Relaxed surfaces of Re3N (P63/mmc)

Miller indices refer to the conventional cell with roughly a = 2.8 Å, c = 14.3 Å. A slab's termination, or an adsorbate's site, needn't be the most stable one. Unless it was free, the lattice is the bulk crystal's, which may come from another functional.

A (0001) slab (4 N and 12 Re atoms), relaxed in r2SCAN:
16
Lattice="2.7605 0 0 0 4.7813 0 0 0 29.3779" pbc="T T F"
N 1.38 4.086 7.656
Re 0 3.053 8.686
Re 1.38 0.803 8.802
Re 0 4.778 10.913
Re 1.38 2.428 11.05
Re 0 1.544 13.219
Re 1.38 4.026 13.237
N 0 3.188 14.609
N 1.38 0.797 14.769
Re 0 1.635 16.141
Re 1.38 3.935 16.159
Re 0 0.038 18.328
Re 1.38 2.388 18.465
Re 0 3.193 20.576
Re 1.38 0.663 20.691
N 0 1.695 21.722

A (0001) slab (2 N and 6 Re atoms), relaxed in r2SCAN with the first 3 atoms held:
8
Lattice="2.7605 0 0 -1.3802 2.3906 0 0 0 27.9202" pbc="T T F"
Re 0 1.594 13.231
N 1.38 0.797 14.689
Re 0 1.594 16.147
N 0 1.594 7.527
Re 1.38 0.797 8.669
Re 0 0 11.012
Re 0 0 18.459
Re 1.38 0.797 20.579
